Relaxed structures: Pm-3m ScAl3(111) on Pnma Cr3C(010)

3 cells of ScAl3(111) on 4 of Cr3C(010), with [11-2] along [102]; the film is strained by +3.8% and +3.3% in the plane and −1.5% along its normal. The learned potential PET-MAD placed the film on the substrate, for up to three pairs of terminations. DFT then relaxed up to 6 Å on each side of the interface, with the rest of the substrate held and the rest of the film rigid, and the same atoms of each slab alone.

The interface (45 Al, 32 C, 96 Cr and 15 Sc atoms), relaxed in r2SCAN+rVV10:
188
Lattice="8.9398 5.187 0 -8.9398 5.187 0 0 0 36" pbc="T T F"
Cr -1.589 2.507 6.557
Cr 2.881 2.507 6.557
C -4.283 3.287 6.582
C 0.187 3.287 6.582
C 4.657 3.287 6.582
Cr -5.119 5.1 6.553
Cr -0.649 5.1 6.553
Cr 3.821 5.1 6.553
Cr 8.29 5.1 6.553
C -6.895 5.879 6.582
C -2.425 5.879 6.582
C 2.044 5.879 6.582
C 6.514 5.879 6.582
Cr -1.589 7.694 6.557
Cr 2.881 7.694 6.557
C 0.187 8.474 6.582
Cr 0.685 1.655 7.571
Cr -2.922 4.248 7.57
Cr 1.547 4.248 7.57
Cr 6.017 4.248 7.57
Cr -3.785 6.842 7.571
Cr 0.685 6.842 7.571
Cr 5.155 6.843 7.571
Cr 1.547 9.435 7.57
Cr -1.522 0.909 8.45
Cr -5.992 6.096 8.45
Cr -1.522 6.096 8.45
Cr 2.948 6.096 8.45
Cr -5.18 3.505 8.452
Cr -0.711 3.505 8.452
Cr 3.759 3.505 8.452
Cr -0.711 8.692 8.452
Cr -2.942 2.753 9.649
Cr 1.527 2.753 9.649
Cr -8.232 5.345 9.65
Cr -3.762 5.345 9.65
Cr 0.708 5.345 9.65
Cr 5.178 5.345 9.65
Cr -2.942 7.94 9.649
Cr 1.528 7.94 9.649
C -0.291 1.926 9.686
C -6.411 4.521 9.688
C -1.941 4.521 9.688
C 2.529 4.521 9.688
C 6.999 4.521 9.688
C -4.761 7.113 9.686
C -0.291 7.113 9.686
C 4.179 7.113 9.686
Cr -1.521 0.904 10.955
Cr -5.184 3.497 10.955
Cr -0.714 3.497 10.955
Cr 3.756 3.497 10.955
Cr -5.991 6.091 10.955
Cr -1.521 6.091 10.955
Cr 2.949 6.091 10.955
Cr -0.714 8.684 10.955
Cr 0.714 1.69 11.682
Cr -2.949 4.283 11.682
Cr 1.521 4.283 11.682
Cr 5.991 4.283 11.682
Cr -3.756 6.877 11.682
Cr 0.714 6.877 11.682
Cr 5.184 6.877 11.682
Cr 1.521 9.47 11.682
Cr -1.546 2.464 12.958
Cr 2.924 2.464 12.958
C -4.152 3.247 12.958
C 0.318 3.247 12.958
C 4.788 3.247 12.958
Cr -5.159 5.058 12.958
Cr -0.689 5.058 12.958
Cr 3.781 5.058 12.958
Cr 8.251 5.058 12.958
C -7.023 5.841 12.958
C -2.553 5.841 12.958
C 1.917 5.841 12.958
C 6.387 5.841 12.958
Cr -1.546 7.651 12.958
Cr 2.924 7.651 12.958
C 0.318 8.434 12.958
Cr 0.71 1.695 14.22
Cr -2.935 4.268 14.213
Cr 1.542 4.274 14.21
Cr 5.989 4.271 14.217
Cr -3.767 6.864 14.212
Cr 0.706 6.873 14.201
Cr 5.165 6.863 14.212
Cr 1.521 9.456 14.211
Cr -1.54 0.915 14.982
Cr -5.176 3.525 14.99
Cr -0.687 3.529 14.993
Cr 3.745 3.519 14.998
Cr -6.004 6.109 14.954
Cr -1.542 6.105 14.992
Cr 2.939 6.154 15.018
Cr -0.739 8.691 14.985
C -0.322 1.954 16.202
Cr -2.891 2.736 16.223
Cr 1.58 2.762 16.235
C -6.419 4.53 16.207
C 6.97 4.539 16.215
Cr -8.258 5.324 16.207
Cr -3.773 5.324 16.22
Cr 5.106 5.309 16.246
Cr 0.698 5.386 16.164
C -4.839 7.133 16.241
C -0.384 7.152 16.228
C 4.196 7.164 16.23
Cr -2.965 7.9 16.247
Cr 1.501 7.952 16.245
C -1.872 4.543 16.258
C 2.602 4.61 16.264
Cr -5.072 3.598 17.513
Cr -6.133 6.102 17.466
Cr 7.29 6.125 17.54
Cr -0.625 8.78 17.5
Cr -0.545 3.496 17.552
Cr 3.775 3.519 17.584
Cr -1.669 6.128 17.598
Cr 2.845 6.338 17.61
Cr 0.584 1.358 18.078
Cr -2.731 3.904 18.139
Cr 6.129 3.898 18.131
Cr 1.525 4.433 18.116
Cr 5.079 6.488 18.142
Cr 0.429 6.644 18.12
Cr -4.002 6.498 18.173
Cr 1.722 9.094 18.274
Al -1.451 2.402 19.85
Al -0.258 4.977 19.889
Al 3.325 5.117 19.868
Al -5.732 5.299 19.881
Al -0.16 10.226 19.88
Sc 1.655 2.622 20.109
Al 4.641 2.728 20.149
Sc -1.386 7.687 20.141
Sc -4.492 2.678 20.212
Al 6.04 5.24 20.233
Al -2.986 5.303 20.222
Al 1.579 7.395 20.194
Sc -7.362 4.306 22.307
Al 0.049 1.704 22.416
Sc -1.448 4.269 22.421
Al 1.517 4.336 22.424
Al -5.895 6.901 22.438
Al -1.409 9.526 22.433
Al -2.906 1.707 22.47
Sc 4.502 4.304 22.504
Al -4.413 4.353 22.476
Al -2.896 6.943 22.502
Al 0.055 6.893 22.498
Al 3.018 6.881 22.478
Sc -1.43 0.852 24.78
Al -5.903 3.447 24.786
Al -2.919 3.448 24.78
Al 0.057 3.447 24.786
Al 3.041 3.448 24.78
Al -7.39 6.038 24.781
Sc -4.41 6.039 24.78
Al -1.43 6.038 24.781
Sc 1.55 6.039 24.78
Al 4.53 6.038 24.781
Al -2.923 8.634 24.786
Al 0.061 8.635 24.78
Sc -4.412 2.581 27.082
Al -1.431 2.567 27.127
Sc 1.548 2.581 27.082
Al -8.896 5.183 27.128
Al -5.888 5.184 27.128
Al -2.936 5.183 27.128
Al 0.072 5.184 27.128
Al 3.024 5.183 27.128
Al 6.032 5.184 27.128
Al -4.41 7.754 27.127
Sc -1.432 7.768 27.082
Al 1.549 7.754 27.127
Sc -7.394 4.307 29.416
Sc -1.434 4.307 29.416
Sc 4.526 4.307 29.416
Al -2.877 1.688 29.477
Al 0.018 1.69 29.47
Al -4.409 4.359 29.469
Al 1.551 4.359 29.469
Al 7.511 4.359 29.469
Al -5.857 6.875 29.477
Al -2.962 6.877 29.47
Al 0.103 6.875 29.477
Al 2.998 6.877 29.47

The strained slab of Pm-3m ScAl3(111) alone (45 Al and 15 Sc atoms), relaxed in r2SCAN+rVV10:
60
Lattice="8.9398 5.187 0 -8.9398 5.187 0 0 0 22.4" pbc="T T F"
Al -0.039 0.048 6.455
Al -1.487 2.548 6.453
Al -5.916 5.235 6.455
Al -3.019 5.235 6.455
Al 0.044 5.235 6.455
Al 2.941 5.235 6.455
Al 6.003 5.235 6.455
Al -4.467 7.735 6.453
Al 1.493 7.735 6.453
Sc -4.467 2.611 6.577
Sc 1.493 2.611 6.577
Sc -1.487 7.798 6.577
Al -4.467 4.372 8.847
Al 1.493 4.372 8.847
Al 7.453 4.372 8.847
Al -2.953 1.73 8.854
Al -0.02 1.73 8.854
Sc -7.447 4.334 8.875
Sc -1.487 4.334 8.875
Sc 4.473 4.334 8.875
Al -5.933 6.917 8.854
Al -3 6.917 8.854
Al 0.026 6.917 8.854
Al 2.96 6.918 8.854
Sc -1.487 0.881 11.197
Al 1.493 0.88 11.197
Al -5.96 3.476 11.202
Al -2.976 3.477 11.197
Al 0 3.476 11.202
Al 2.984 3.477 11.197
Al 5.96 3.476 11.202
Sc -4.467 6.068 11.197
Al -1.487 6.067 11.197
Sc 1.493 6.068 11.197
Al 4.473 6.067 11.197
Al 0.004 8.664 11.197
Al -0.013 0.025 13.545
Sc -4.469 2.61 13.499
Al -1.487 2.596 13.543
Sc 1.491 2.61 13.499
Al 4.473 2.596 13.543
Al -5.944 5.212 13.545
Al -2.993 5.212 13.545
Al 0.015 5.213 13.545
Al 2.967 5.212 13.545
Al 5.975 5.213 13.545
Sc -1.489 7.797 13.499
Al 1.493 7.783 13.543
Sc -7.451 4.336 15.833
Sc -1.491 4.336 15.833
Sc 4.469 4.336 15.833
Al -2.934 1.717 15.893
Al -0.038 1.719 15.887
Al -4.466 4.388 15.886
Al 1.494 4.388 15.886
Al 7.454 4.388 15.886
Al -5.914 6.904 15.893
Al -3.018 6.906 15.887
Al 0.046 6.904 15.893
Al 2.942 6.906 15.887

The interface (45 Al, 32 C, 96 Cr and 15 Sc atoms), relaxed in r2SCAN+rVV10:
188
Lattice="8.9398 5.187 0 -8.9398 5.187 0 0 0 38.4" pbc="T T F"
Cr 0.607 1.56 7.616
Cr -2.843 4.159 7.614
Cr 1.627 4.159 7.614
Cr 6.097 4.159 7.614
Cr -3.863 6.747 7.616
Cr 0.607 6.747 7.616
Cr 5.077 6.747 7.616
Cr 1.627 9.346 7.614
Cr -1.541 2.429 8.519
Cr 2.929 2.429 8.519
Cr -5.166 5.018 8.519
Cr -0.696 5.018 8.519
Cr 3.774 5.018 8.519
Cr 8.244 5.018 8.519
Cr -1.541 7.616 8.519
Cr 2.929 7.616 8.519
C -4.238 3.258 8.627
C 0.232 3.258 8.627
C 4.702 3.258 8.627
C -6.934 5.852 8.629
C -2.464 5.852 8.629
C 2.006 5.852 8.629
C 6.476 5.852 8.629
C 0.232 8.445 8.627
Cr 0.675 1.634 9.832
Cr -2.915 4.229 9.836
Cr 1.555 4.229 9.836
Cr 6.025 4.229 9.836
Cr -3.795 6.821 9.832
Cr 0.675 6.821 9.832
Cr 5.145 6.821 9.832
Cr 1.555 9.416 9.836
Cr -1.563 0.919 10.601
Cr -5.141 3.512 10.601
Cr -0.671 3.512 10.601
Cr 3.799 3.512 10.601
Cr -6.033 6.106 10.601
Cr -1.563 6.106 10.601
Cr 2.907 6.106 10.601
Cr -0.671 8.699 10.601
C -0.319 1.942 11.86
Cr -2.924 2.751 11.886
Cr 1.546 2.751 11.886
C -6.383 4.535 11.862
C -1.913 4.535 11.862
C 2.557 4.535 11.862
C 7.026 4.535 11.862
Cr -8.252 5.345 11.885
Cr -3.782 5.345 11.885
Cr 0.688 5.345 11.885
Cr 5.158 5.345 11.885
C -4.789 7.129 11.86
C -0.319 7.129 11.86
C 4.151 7.129 11.86
Cr -2.924 7.938 11.886
Cr 1.546 7.938 11.886
Cr -1.521 0.904 13.15
Cr -5.184 3.497 13.15
Cr -0.714 3.497 13.15
Cr 3.756 3.497 13.15
Cr -5.991 6.091 13.15
Cr -1.521 6.091 13.15
Cr 2.949 6.091 13.15
Cr -0.714 8.684 13.15
Cr 0.714 1.69 13.876
Cr -2.949 4.283 13.876
Cr 1.521 4.283 13.876
Cr 5.991 4.283 13.876
Cr -3.756 6.877 13.876
Cr 0.714 6.877 13.876
Cr 5.184 6.877 13.876
Cr 1.521 9.47 13.876
Cr -1.542 2.463 15.143
Cr 2.917 2.464 15.149
C -4.146 3.245 15.145
C 0.338 3.248 15.146
C 4.782 3.25 15.141
Cr -5.157 5.054 15.144
Cr -0.676 5.061 15.149
Cr 8.261 5.053 15.149
C -7.032 5.835 15.138
C -2.55 5.839 15.142
C 6.384 5.841 15.14
Cr -1.547 7.648 15.148
Cr 2.917 7.638 15.148
Cr 3.765 5.057 15.16
C 1.891 5.837 15.168
C 0.325 8.425 15.151
Cr 0.732 1.695 16.448
Cr -2.95 4.283 16.443
Cr 5.978 4.284 16.434
Cr -3.746 6.874 16.437
Cr 5.177 6.869 16.446
Cr 1.515 9.46 16.444
Cr 1.52 4.287 16.48
Cr 0.705 6.873 16.488
Cr -1.53 0.918 17.113
Cr -5.195 3.508 17.117
Cr -0.667 3.516 17.116
Cr 3.761 3.529 17.144
Cr -6.028 6.116 17.115
Cr -1.521 6.118 17.138
Cr -0.699 8.68 17.139
Cr 2.915 6.12 17.187
C -0.273 1.928 18.32
C -6.476 4.504 18.315
C -1.906 4.495 18.302
C 6.973 4.505 18.288
C -4.722 7.071 18.286
C 4.178 7.121 18.349
C 2.507 4.526 18.412
Cr -2.983 2.817 18.511
Cr -8.234 5.371 18.497
Cr -3.678 5.393 18.542
C -0.329 7.096 18.503
Cr -2.972 7.976 18.549
Cr 0.729 5.38 18.576
Cr 5.244 5.438 18.597
Cr 1.47 7.972 18.571
Cr 1.5 2.768 18.661
Cr 3.816 3.432 19.49
Cr -5.184 3.526 19.49
Cr -5.983 6.085 19.474
Cr 7.372 6.092 19.5
Cr -0.689 3.501 19.557
Cr -1.636 5.998 19.604
Cr -0.765 8.753 19.556
Cr 3.064 6.088 19.665
Al 1.556 4.394 20.904
Al -7.456 4.57 20.98
Al 0.337 1.905 21.236
Al 4.934 4.892 21.217
Al -4.146 5.016 21.239
Al -2.727 7.612 21.227
Sc 0.401 7.105 21.334
Sc -2.803 2.335 21.425
Al 3.231 7.66 21.645
Sc 3.213 2.211 21.729
Al -1.124 4.67 21.715
Al 7.73 4.81 21.678
Sc 3.185 5.648 23.65
Sc 0.31 0.515 23.846
Al 1.611 3.123 23.781
Al 4.804 3.15 23.83
Sc -2.77 5.736 23.756
Al 6.208 5.695 23.813
Al -1.214 8.265 23.815
Al 1.697 8.253 23.796
Al -1.315 3.041 23.886
Al -4.213 3.074 23.878
Al -5.689 5.629 23.878
Al 0.219 5.684 23.851
Al -1.247 1.353 26.153
Al 1.729 1.353 26.158
Sc -5.718 3.948 26.153
Sc 0.242 3.948 26.153
Sc 6.202 3.948 26.153
Al -2.738 3.95 26.153
Al 3.222 3.95 26.153
Al -4.227 6.54 26.153
Al -1.251 6.54 26.158
Al 1.733 6.54 26.153
Al 4.709 6.54 26.158
Al 0.242 9.137 26.153
Sc -2.74 2.22 28.455
Al 0.242 2.234 28.499
Sc 3.22 2.219 28.455
Al -7.196 4.804 28.5
Al -4.244 4.804 28.5
Al -1.236 4.804 28.5
Al 1.716 4.804 28.5
Al 4.724 4.804 28.5
Al 7.676 4.804 28.5
Al -2.738 7.421 28.499
Sc 0.24 7.406 28.455
Al 3.222 7.421 28.499
Sc 0.238 0.493 30.788
Al -4.269 3.111 30.843
Al -1.205 3.113 30.849
Al 1.69 3.111 30.843
Al 4.755 3.113 30.849
Al -5.717 5.629 30.842
Al 0.243 5.629 30.842
Al 6.203 5.629 30.842
Sc -2.742 5.68 30.788
Sc 3.218 5.68 30.788
Al -1.289 8.297 30.843
Al 1.775 8.3 30.849

The interface (45 Al, 32 C, 96 Cr and 15 Sc atoms), relaxed in r2SCAN+rVV10:
188
Lattice="8.9398 5.187 0 -8.9398 5.187 0 0 0 36" pbc="T T F"
Cr -5.431 3.298 6.525
Cr -0.961 3.299 6.525
Cr 3.509 3.298 6.525
Cr -5.717 5.885 6.516
Cr -1.247 5.885 6.516
Cr 3.223 5.885 6.516
Cr 7.693 5.885 6.516
Cr -0.961 8.486 6.525
Cr 0.787 1.71 7.062
Cr -3.014 4.321 7.059
Cr 1.456 4.321 7.059
Cr 5.925 4.321 7.059
Cr -3.683 6.897 7.062
Cr 0.787 6.897 7.062
Cr 5.257 6.897 7.062
Cr 1.455 9.508 7.059
Cr -1.551 2.415 8.317
Cr 2.919 2.415 8.317
Cr -5.154 5.006 8.322
Cr -0.684 5.006 8.322
Cr 3.786 5.006 8.322
Cr 8.256 5.006 8.322
Cr -1.551 7.602 8.317
Cr 2.919 7.602 8.317
C -4.113 3.216 8.358
C 0.357 3.216 8.358
C 4.827 3.216 8.358
C -7.052 5.81 8.368
C -2.582 5.81 8.368
C 1.888 5.81 8.368
C 6.358 5.81 8.368
C 0.357 8.403 8.358
Cr 0.662 1.644 9.593
Cr -2.897 4.236 9.597
Cr 1.573 4.236 9.597
Cr 6.042 4.236 9.597
Cr -3.808 6.831 9.593
Cr 0.662 6.831 9.593
Cr 5.132 6.831 9.593
Cr 1.573 9.423 9.597
Cr -1.561 0.917 10.386
Cr -5.142 3.509 10.388
Cr -0.672 3.509 10.388
Cr 3.798 3.51 10.388
Cr -6.031 6.104 10.386
Cr -1.561 6.104 10.386
Cr 2.909 6.104 10.386
Cr -0.672 8.697 10.388
C -0.318 1.94 11.622
Cr -2.924 2.723 11.622
Cr 1.546 2.723 11.622
C -6.387 4.533 11.622
C -1.917 4.533 11.622
C 2.553 4.533 11.622
C 7.023 4.533 11.622
Cr -8.251 5.316 11.622
Cr -3.781 5.316 11.622
Cr 0.689 5.316 11.622
Cr 5.159 5.316 11.622
C -4.788 7.127 11.622
C -0.318 7.127 11.622
C 4.152 7.127 11.622
Cr -2.924 7.91 11.622
Cr 1.546 7.91 11.622
Cr -1.521 0.904 12.898
Cr -5.184 3.497 12.898
Cr -0.714 3.497 12.898
Cr 3.756 3.497 12.898
Cr -5.991 6.091 12.898
Cr -1.521 6.091 12.898
Cr 2.949 6.091 12.898
Cr -0.714 8.684 12.898
Cr 0.676 1.649 13.585
Cr -2.897 4.264 13.64
Cr 1.515 4.293 13.618
Cr 6.017 4.252 13.6
Cr 0.67 6.825 13.63
Cr -3.707 6.88 13.643
Cr 5.205 6.899 13.617
Cr 1.485 9.467 13.599
Cr 2.891 2.464 14.838
C 0.323 3.208 14.807
Cr -5.142 5.046 14.832
C 6.408 5.84 14.801
C 0.3 8.402 14.814
C -4.135 3.233 14.886
C 4.794 3.247 14.887
Cr 3.766 5.054 14.882
C -7.043 5.811 14.853
C -2.501 5.843 14.946
C 1.876 5.828 14.923
Cr 2.912 7.633 14.876
Cr -1.515 2.399 15.085
Cr -0.683 4.976 15.056
Cr 8.224 5.008 15.083
Cr -1.516 7.653 15.056
Cr 0.655 1.687 16.11
Cr 6.065 4.338 16.118
Cr 1.472 9.402 16.11
Cr -2.892 4.242 16.174
Cr 1.457 4.251 16.178
Cr 5.218 6.832 16.154
Cr -3.78 6.869 16.169
Cr 0.658 6.888 16.223
Cr -6.039 6.052 16.748
Cr -5.143 3.529 16.804
Cr 3.763 3.59 16.802
Cr 2.872 6.103 16.896
Cr -1.535 6.139 17.106
Cr -0.633 3.552 17.465
Cr -0.786 8.656 17.547
Cr -1.517 0.997 17.619
C -6.359 4.51 17.921
C -4.968 7.138 17.949
C 4.117 7.179 17.94
C 0.183 1.869 18.011
C 2.555 4.551 18.042
Cr 1.952 2.646 18.081
C 6.623 4.499 18.068
C -2.204 4.593 18.094
Cr -8.153 5.205 18.097
Cr 4.914 5.343 18.113
Cr -3.999 5.366 18.105
Cr 1.803 7.876 18.069
Cr -3.179 7.966 18.146
Cr -3.042 2.79 18.236
C -0.062 6.968 18.206
Cr 0.73 5.217 18.486
Sc -2.03 6.606 19.998
Al -5.189 6.84 20.005
Al -0.863 9.471 20.009
Al -1.114 3.93 20.057
Al -6.773 4.327 20.108
Sc 3.565 6.709 20.124
Al 2.346 4.045 20.191
Al 6.496 6.581 20.203
Sc 0.577 1.654 20.263
Al -3.862 4.114 20.297
Al 5.181 4.094 20.313
Al 0.758 7.096 20.26
Sc 0.639 5.011 22.334
Al -2.338 4.999 22.446
Al -3.841 2.384 22.53
Al -0.877 2.431 22.531
Al -8.259 5 22.51
Al 3.659 4.972 22.51
Sc 6.666 5.025 22.546
Sc -5.318 5.053 22.501
Al -3.761 7.589 22.481
Al -0.801 7.633 22.463
Al 2.161 2.438 22.551
Al 2.179 7.6 22.559
Al -0.828 0.69 24.836
Al -5.295 3.287 24.831
Sc -2.314 3.285 24.831
Al 0.665 3.287 24.831
Sc 3.645 3.285 24.831
Al -6.783 5.877 24.831
Al -3.808 5.877 24.836
Al -0.823 5.877 24.831
Al 2.152 5.877 24.836
Al 5.136 5.877 24.831
Al -2.315 8.474 24.831
Sc 0.665 8.472 24.831
Sc 0.663 1.556 27.133
Sc -2.316 6.743 27.133
Sc 3.643 6.743 27.133
Al -2.315 1.571 27.177
Al -6.8 4.141 27.178
Al -3.792 4.141 27.179
Al -0.841 4.141 27.178
Al 2.167 4.141 27.179
Al 5.119 4.141 27.178
Al -5.295 6.758 27.177
Al 0.665 6.758 27.177
Al -0.812 9.328 27.179
Al -3.762 2.449 29.527
Al -0.866 2.447 29.521
Al 2.198 2.449 29.527
Al -8.274 4.966 29.52
Sc -5.299 5.017 29.466
Al -2.314 4.966 29.52
Sc 0.661 5.017 29.466
Al 3.646 4.966 29.52
Sc 6.621 5.017 29.466
Al -3.846 7.634 29.521
Al -0.782 7.636 29.527
Al 2.114 7.634 29.521
